Relaxed structures from a DFT study of these cases:
- the reaction C2H3O2* + H2 → AcOH + H* at a full inhibitor layer of acetic acid (bound by AcOH + OH* → C2H3O2* + H2O; 0.7 per nm²) on methylated amorphous SiO2 (a model of SiOCH), with 2.8 Si-CH3 and 1.4 OH per nm²
- H2 adsorbed on a full inhibitor layer of acetic acid (bound by AcOH + OH* → C2H3O2* + H2O; 0.7 per nm²) on methylated amorphous SiO2 (a model of SiOCH), with 2.8 Si-CH3 and 1.4 OH per nm²

They can include metastable forms and reference structures, such as a clean host or a free molecule. Learned potentials proposed many of the starting structures, and made any amorphous part.

A slab (C6H22O57Si29), relaxed in r2SCAN+rVV10 with the first 34 atoms held:
114
Lattice="12.0481 0 0 -0.1842 12.0409 0 0 0 27.5" pbc="T T F"
H 6.495 8.504 6
H 1.397 2.37 6.221
H 5.891 4.253 6.189
H 11.44 11.547 6.235
O 0.269 11.591 6.618
O 0.771 2.226 6.933
O 8.161 3.645 7.092
H 10.633 4.226 7.212
Si 6.606 3.958 7.436
Si 6.571 8.685 7.449
Si 0.771 0.764 7.654
O 7.192 10.182 7.743
H 2.94 4.14 7.884
Si 9.444 3.98 8.027
O 5.941 2.668 8.148
O 7.549 7.546 8.092
O 5.076 8.57 8.086
O 2.237 0.405 8.21
O 6.488 5.182 8.481
O 9.145 0.083 8.704
O 11.695 0.874 8.784
O 9.067 5.368 8.81
O 3.884 10.753 8.875
O 9.703 2.679 8.951
Si 7.654 6.183 8.968
Si 7.948 10.878 9
Si 3.326 0.06 9.347
Si 10.2 1.178 9.301
Si 4.285 9.267 9.312
O 8.806 9.659 9.647
O 2.968 8.441 9.835
O 6.863 11.426 10.101
O 5.329 9.28 10.562
O 2.308 11.819 10.685
Si 3.014 4.296 9.331
O 3.006 5.891 9.466
O 4.475 1.164 9.66
Si 5.365 2.515 9.667
O 4.384 3.746 9.99
O 1.804 3.593 10.154
O 7.305 6.458 10.516
Si 2.849 7.023 10.578
O 6.54 2.629 10.802
O 10.322 1.09 10.905
Si 9.199 9.48 11.215
O 1.408 6.791 11.29
O 11.731 3.261 11.549
O 10.674 10.022 11.498
O 4.138 7.028 11.577
Si 1.306 3.307 11.671
O 9.017 7.965 11.717
Si 7.087 11.466 11.714
Si 10.471 2.336 11.926
O 9.042 3.154 11.88
Si 4.97 8.398 11.919
Si 7.576 2.412 12.031
Si 7.674 7.088 11.95
Si 2.003 0.284 12.137
O 7.932 0.847 12.061
O 8.17 10.35 12.098
O 1.966 1.921 12.219
O 0.307 11.821 12.293
O 6.411 7.959 12.516
O 1.69 4.57 12.645
O 5.858 11.272 12.743
Si 1.158 6.117 12.751
Si 11.444 10.605 12.792
O 3.989 9.23 12.887
O 8.007 5.959 13.033
O 2.756 11.585 13.224
O 0.271 9.353 13.307
O 10.765 1.819 13.423
O 11.696 6.118 13.354
O 7.057 2.763 13.529
H 9.201 3.885 13.734
O 1.927 7.162 13.744
O 10.403 11.24 13.894
Si 3.349 10.271 13.963
Si 1.137 8.471 14.357
Si 5.948 11.252 14.409
Si 10.278 0.692 14.466
O 9.16 4.267 14.622
Si 8.5 5.765 14.574
H 7.043 9.124 14.701
H 8.265 10.386 14.726
O 8.744 1.004 14.811
O 6.199 0.736 14.927
Si 7.351 1.87 14.897
Si 11.304 6.468 14.933
O 2.272 9.479 14.891
O 9.713 6.792 14.966
C 7.258 10.136 15.05
O 4.523 10.714 14.956
O 1.037 0.342 15.202
H 6.224 5.468 15.423
O 0.063 7.835 15.391
H 11.408 4.151 15.741
C 7.095 6.052 15.721
H 6.818 7.108 15.687
O 11.04 0.913 15.924
H 0.881 5.023 16.033
C 11.839 5.103 16.049
C 0.32 0.719 16.095
H 7.223 10.137 16.142
C 7.231 2.772 16.489
H 6.331 3.384 16.534
H 8.098 3.394 16.691
H 7.345 5.808 16.754
H 11.537 5.308 17.078
H 7.151 2.013 17.271
C 0.761 1.034 17.487
H 1.815 0.8 17.601
H 0.587 2.094 17.683
H 0.161 0.473 18.202

A slab (C6H24O57Si29), relaxed in r2SCAN+rVV10 with the first 34 atoms held:
116
Lattice="12.0481 0 0 -0.1842 12.0409 0 0 0 27.5" pbc="T T F"
H 6.495 8.504 6
H 1.397 2.37 6.221
H 5.891 4.253 6.189
H 11.44 11.547 6.235
O 0.269 11.591 6.618
O 0.771 2.226 6.933
O 8.161 3.645 7.092
H 10.633 4.226 7.212
Si 6.606 3.958 7.436
Si 6.571 8.685 7.449
Si 0.771 0.764 7.654
O 7.192 10.182 7.743
H 2.94 4.14 7.884
Si 9.444 3.98 8.027
O 5.941 2.668 8.148
O 7.549 7.546 8.092
O 5.076 8.57 8.086
O 2.237 0.405 8.21
O 6.488 5.182 8.481
O 9.145 0.083 8.704
O 11.695 0.874 8.784
O 9.067 5.368 8.81
O 3.884 10.753 8.875
O 9.703 2.679 8.951
Si 7.654 6.183 8.968
Si 7.948 10.878 9
Si 3.326 0.06 9.347
Si 10.2 1.178 9.301
Si 4.285 9.267 9.312
O 8.806 9.659 9.647
O 2.968 8.441 9.835
O 6.863 11.426 10.101
O 5.329 9.28 10.562
O 2.308 11.819 10.685
Si 3.014 4.297 9.331
O 3.009 5.892 9.465
O 4.475 1.163 9.659
Si 5.364 2.514 9.667
O 4.383 3.746 9.99
O 1.802 3.598 10.153
O 7.306 6.457 10.517
Si 2.85 7.023 10.578
O 6.539 2.629 10.803
O 10.323 1.091 10.905
Si 9.198 9.48 11.215
O 1.409 6.789 11.289
O 11.729 3.264 11.549
O 10.673 10.023 11.499
O 4.138 7.028 11.577
Si 1.304 3.309 11.67
O 9.017 7.965 11.717
Si 7.087 11.466 11.714
Si 10.47 2.338 11.925
O 9.04 3.156 11.878
Si 4.97 8.397 11.919
Si 7.575 2.412 12.031
Si 7.675 7.087 11.951
Si 2.003 0.286 12.137
O 7.933 0.847 12.06
O 8.17 10.35 12.098
O 1.963 1.922 12.214
O 0.309 11.819 12.294
O 6.411 7.959 12.516
O 1.69 4.571 12.647
O 5.858 11.273 12.744
Si 1.159 6.118 12.75
Si 11.444 10.605 12.793
O 3.989 9.23 12.887
O 8.008 5.96 13.034
O 2.758 11.587 13.223
O 0.269 9.351 13.307
O 10.762 1.821 13.421
O 11.696 6.12 13.352
O 7.059 2.762 13.529
H 9.202 3.883 13.73
O 1.928 7.163 13.744
O 10.408 11.242 13.899
Si 3.35 10.272 13.962
Si 1.137 8.471 14.357
Si 5.949 11.251 14.409
Si 10.279 0.696 14.467
H 3.658 3.088 14.641
O 9.163 4.264 14.618
Si 8.502 5.761 14.574
H 7.034 9.12 14.722
H 8.263 10.375 14.711
O 8.744 1.001 14.811
H 3.799 2.382 14.829
O 6.2 0.735 14.93
Si 7.352 1.869 14.898
Si 11.307 6.466 14.933
O 2.27 9.483 14.89
O 9.715 6.787 14.969
O 4.522 10.715 14.956
C 7.26 10.136 15.051
O 1.052 0.434 15.179
H 6.23 5.451 15.424
O 0.066 7.833 15.392
H 11.415 4.146 15.727
C 7.096 6.043 15.721
H 6.81 7.096 15.682
O 11.043 0.927 15.922
H 0.889 5.016 16.021
C 11.847 5.096 16.04
C 0.332 0.79 16.077
H 7.239 10.155 16.143
C 7.233 2.769 16.491
H 6.321 3.364 16.543
H 8.09 3.406 16.687
H 7.346 5.805 16.756
H 11.547 5.294 17.072
H 7.174 2.008 17.273
C 0.778 1.137 17.46
H 1.844 0.961 17.56
H 0.549 2.187 17.653
H 0.219 0.548 18.187

A slab (C6H24O57Si29), relaxed in r2SCAN+rVV10 with the first 34 atoms held:
116
Lattice="12.0481 0 0 -0.1842 12.0409 0 0 0 27.5" pbc="T T F"
H 6.495 8.504 6
H 1.397 2.37 6.221
H 5.891 4.253 6.189
H 11.44 11.547 6.235
O 0.269 11.591 6.618
O 0.771 2.226 6.933
O 8.161 3.645 7.092
H 10.633 4.226 7.212
Si 6.606 3.958 7.436
Si 6.571 8.685 7.449
Si 0.771 0.764 7.654
O 7.192 10.182 7.743
H 2.94 4.14 7.884
Si 9.444 3.98 8.027
O 5.941 2.668 8.148
O 7.549 7.546 8.092
O 5.076 8.57 8.086
O 2.237 0.405 8.21
O 6.488 5.182 8.481
O 9.145 0.083 8.704
O 11.695 0.874 8.784
O 9.067 5.368 8.81
O 3.884 10.753 8.875
O 9.703 2.679 8.951
Si 7.654 6.183 8.968
Si 7.948 10.878 9
Si 3.326 0.06 9.347
Si 10.2 1.178 9.301
Si 4.285 9.267 9.312
O 8.806 9.659 9.647
O 2.968 8.441 9.835
O 6.863 11.426 10.101
O 5.329 9.28 10.562
O 2.308 11.819 10.685
Si 3.015 4.297 9.331
O 3.008 5.892 9.466
O 4.475 1.164 9.66
Si 5.365 2.514 9.667
O 4.385 3.747 9.99
O 1.805 3.593 10.154
O 7.306 6.457 10.517
Si 2.849 7.023 10.578
O 6.541 2.628 10.802
O 10.323 1.091 10.905
Si 9.199 9.48 11.215
O 1.408 6.791 11.289
O 11.731 3.263 11.546
O 10.674 10.022 11.499
O 4.137 7.029 11.577
Si 1.306 3.308 11.67
O 9.017 7.965 11.716
Si 7.088 11.466 11.715
Si 10.471 2.338 11.924
O 9.041 3.155 11.88
Si 4.969 8.398 11.919
Si 7.576 2.411 12.031
Si 7.674 7.088 11.95
Si 2.003 0.284 12.137
O 7.934 0.846 12.062
O 8.17 10.349 12.098
O 1.964 1.921 12.219
O 0.307 11.821 12.296
O 6.41 7.959 12.516
O 1.69 4.571 12.645
O 5.858 11.274 12.743
Si 1.158 6.117 12.75
Si 11.443 10.606 12.794
O 3.988 9.232 12.886
O 8.007 5.961 13.035
O 2.756 11.586 13.224
O 0.267 9.353 13.31
O 10.767 1.821 13.421
O 11.696 6.118 13.354
O 7.056 2.762 13.528
H 9.198 3.886 13.735
O 1.927 7.164 13.741
O 10.399 11.243 13.893
Si 3.349 10.272 13.963
Si 1.136 8.471 14.358
Si 5.949 11.251 14.409
Si 10.277 0.696 14.464
O 9.157 4.267 14.623
Si 8.5 5.766 14.575
H 7.05 9.125 14.685
H 8.267 10.391 14.736
O 8.746 1.013 14.815
O 6.202 0.734 14.93
Si 7.349 1.873 14.899
Si 11.306 6.467 14.934
O 2.273 9.478 14.891
O 9.715 6.79 14.966
C 7.258 10.133 15.047
O 4.523 10.714 14.956
O 1.032 0.295 15.222
H 6.222 5.479 15.425
O 0.065 7.833 15.393
H 11.406 4.148 15.74
C 7.096 6.058 15.724
H 6.823 7.114 15.691
O 11.043 0.92 15.92
H 0.882 5.016 16.028
C 11.841 5.099 16.047
C 0.318 0.703 16.103
H 7.214 10.123 16.138
C 7.219 2.779 16.488
H 6.313 3.383 16.527
H 8.079 3.41 16.692
H 7.344 5.812 16.757
H 11.542 5.303 17.078
H 7.143 2.022 17.272
C 0.759 1.044 17.489
H 1.79 0.739 17.634
H 0.666 2.123 17.629
H 9.197 0.089 17.716
H 0.105 0.568 18.218
H 8.614 11.776 18.233

A slab (C6H22O57Si29), relaxed in r2SCAN+rVV10 with the first 34 atoms held:
114
Lattice="12.0481 0 0 -0.1842 12.0409 0 0 0 27.5" pbc="T T F"
H 6.495 8.504 6
H 1.397 2.37 6.221
H 5.891 4.253 6.189
H 11.44 11.547 6.235
O 0.269 11.591 6.618
O 0.771 2.226 6.933
O 8.161 3.645 7.092
H 10.633 4.226 7.212
Si 6.606 3.958 7.436
Si 6.571 8.685 7.449
Si 0.771 0.764 7.654
O 7.192 10.182 7.743
H 2.94 4.14 7.884
Si 9.444 3.98 8.027
O 5.941 2.668 8.148
O 7.549 7.546 8.092
O 5.076 8.57 8.086
O 2.237 0.405 8.21
O 6.488 5.182 8.481
O 9.145 0.083 8.704
O 11.695 0.874 8.784
O 9.067 5.368 8.81
O 3.884 10.753 8.875
O 9.703 2.679 8.951
Si 7.654 6.183 8.968
Si 7.948 10.878 9
Si 3.326 0.06 9.347
Si 10.2 1.178 9.301
Si 4.285 9.267 9.312
O 8.806 9.659 9.647
O 2.968 8.441 9.835
O 6.863 11.426 10.101
O 5.329 9.28 10.562
O 2.308 11.819 10.685
Si 3.016 4.298 9.331
O 3.01 5.893 9.471
O 4.473 1.164 9.662
Si 5.367 2.514 9.669
O 4.385 3.746 9.99
O 1.803 3.597 10.151
O 7.306 6.463 10.516
Si 2.849 7.024 10.582
O 6.538 2.625 10.809
O 10.325 1.088 10.904
Si 9.205 9.478 11.21
O 1.409 6.794 11.294
O 11.728 3.265 11.545
O 10.688 10.018 11.467
O 4.136 7.033 11.583
Si 1.301 3.317 11.668
O 9.019 7.966 11.718
Si 7.094 11.464 11.716
Si 10.469 2.336 11.925
O 9.041 3.154 11.876
Si 4.968 8.403 11.919
Si 7.577 2.411 12.038
Si 7.673 7.091 11.953
Si 2.007 0.294 12.133
O 7.934 0.846 12.067
O 8.186 10.355 12.095
O 1.964 1.928 12.215
O 0.317 11.826 12.331
O 6.409 7.967 12.516
O 1.691 4.575 12.644
O 5.868 11.259 12.746
Si 1.162 6.122 12.758
Si 11.44 10.594 12.772
O 3.973 9.249 12.868
O 8 5.963 13.036
O 0.276 9.348 13.286
O 2.738 11.619 13.262
O 10.769 1.808 13.411
O 11.703 6.124 13.364
O 7.068 2.761 13.538
H 9.211 3.892 13.741
O 1.937 7.172 13.745
O 10.395 11.228 13.862
Si 3.355 10.282 13.958
Si 1.137 8.477 14.351
Si 5.971 11.239 14.415
Si 10.297 0.679 14.461
O 9.166 4.278 14.626
Si 8.501 5.773 14.577
H 7.067 9.111 14.703
O 8.78 1.032 14.838
H 8.284 10.379 14.754
O 6.228 0.725 14.926
Si 7.37 1.869 14.91
Si 11.302 6.482 14.942
O 2.261 9.506 14.883
O 9.712 6.807 14.954
O 4.532 10.714 14.95
C 7.274 10.122 15.057
H 6.233 5.462 15.44
O 0.065 7.852 15.387
C 7.102 6.052 15.732
H 6.818 7.106 15.704
O 11.31 0.908 15.756
H 11.435 4.165 15.76
H 0.874 5.075 16.092
C 11.831 5.13 16.072
H 7.238 10.121 16.149
C 7.232 2.768 16.501
H 6.308 3.344 16.56
H 8.076 3.424 16.693
H 7.361 5.809 16.762
C 11.166 0.123 16.855
O 10.076 11.375 16.955
H 11.494 5.333 17.092
H 7.194 2.005 17.282
H 1.153 0.063 17.432
C 0.195 0.361 17.861
H 0.265 1.425 18.088
H 11.862 11.828 18.76

A slab (C4H20O55Si29), relaxed in r2SCAN+rVV10 with the first 34 atoms held:
108
Lattice="12.0481 0 0 -0.1842 12.0409 0 0 0 27.5" pbc="T T F"
H 6.495 8.504 6
H 1.397 2.37 6.221
H 5.891 4.253 6.189
H 11.44 11.547 6.235
O 0.269 11.591 6.618
O 0.771 2.226 6.933
O 8.161 3.645 7.092
H 10.633 4.226 7.212
Si 6.606 3.958 7.436
Si 6.571 8.685 7.449
Si 0.771 0.764 7.654
O 7.192 10.182 7.743
H 2.94 4.14 7.884
Si 9.444 3.98 8.027
O 5.941 2.668 8.148
O 7.549 7.546 8.092
O 5.076 8.57 8.086
O 2.237 0.405 8.21
O 6.488 5.182 8.481
O 9.145 0.083 8.704
O 11.695 0.874 8.784
O 9.067 5.368 8.81
O 3.884 10.753 8.875
O 9.703 2.679 8.951
Si 7.654 6.183 8.968
Si 7.948 10.878 9
Si 3.326 0.06 9.347
Si 10.2 1.178 9.301
Si 4.285 9.267 9.312
O 8.806 9.659 9.647
O 2.968 8.441 9.835
O 6.863 11.426 10.101
O 5.329 9.28 10.562
O 2.308 11.819 10.685
Si 3.015 4.298 9.331
O 3.01 5.893 9.47
O 4.473 1.164 9.662
Si 5.367 2.514 9.669
O 4.384 3.746 9.99
O 1.803 3.597 10.151
O 7.305 6.464 10.516
Si 2.85 7.024 10.581
O 6.537 2.626 10.809
O 10.324 1.086 10.904
Si 9.204 9.48 11.211
O 1.409 6.794 11.293
O 11.728 3.259 11.543
O 10.683 10.026 11.474
O 4.137 7.032 11.582
Si 1.3 3.315 11.667
O 9.019 7.968 11.719
Si 7.093 11.465 11.715
Si 10.468 2.332 11.928
O 9.041 3.154 11.872
Si 4.968 8.403 11.919
Si 7.578 2.412 12.036
Si 7.673 7.092 11.952
Si 2.007 0.293 12.133
O 7.931 0.846 12.066
O 8.181 10.354 12.095
O 1.966 1.928 12.215
O 0.316 11.831 12.335
O 6.409 7.967 12.517
O 1.685 4.574 12.644
O 5.863 11.26 12.742
Si 1.157 6.122 12.755
Si 11.437 10.599 12.781
O 3.973 9.248 12.867
O 8 5.962 13.034
O 0.278 9.349 13.282
O 2.737 11.616 13.261
O 10.762 1.815 13.42
O 11.696 6.128 13.355
O 7.072 2.761 13.538
H 9.21 3.889 13.747
O 1.93 7.168 13.746
O 10.405 11.23 13.883
Si 3.352 10.279 13.958
Si 1.134 8.477 14.349
Si 5.961 11.245 14.408
Si 10.315 0.691 14.5
O 9.165 4.28 14.63
Si 8.497 5.773 14.575
H 7.04 9.111 14.739
H 8.271 10.365 14.697
O 8.77 1.013 14.845
O 6.218 0.728 14.922
Si 7.368 1.866 14.909
Si 11.298 6.483 14.935
O 2.261 9.5 14.882
O 4.53 10.71 14.949
O 9.707 6.809 14.954
C 7.271 10.131 15.051
H 6.224 5.471 15.427
O 0.056 7.855 15.382
H 11.126 0.831 15.714
H 11.468 4.161 15.712
C 7.095 6.055 15.726
H 6.815 7.111 15.699
H 0.875 5.099 16.106
C 11.832 5.127 16.057
H 7.264 10.165 16.143
C 7.22 2.773 16.494
H 6.311 3.373 16.529
H 8.076 3.409 16.702
H 7.346 5.807 16.757
H 11.462 5.295 17.071
H 7.143 2.018 17.28
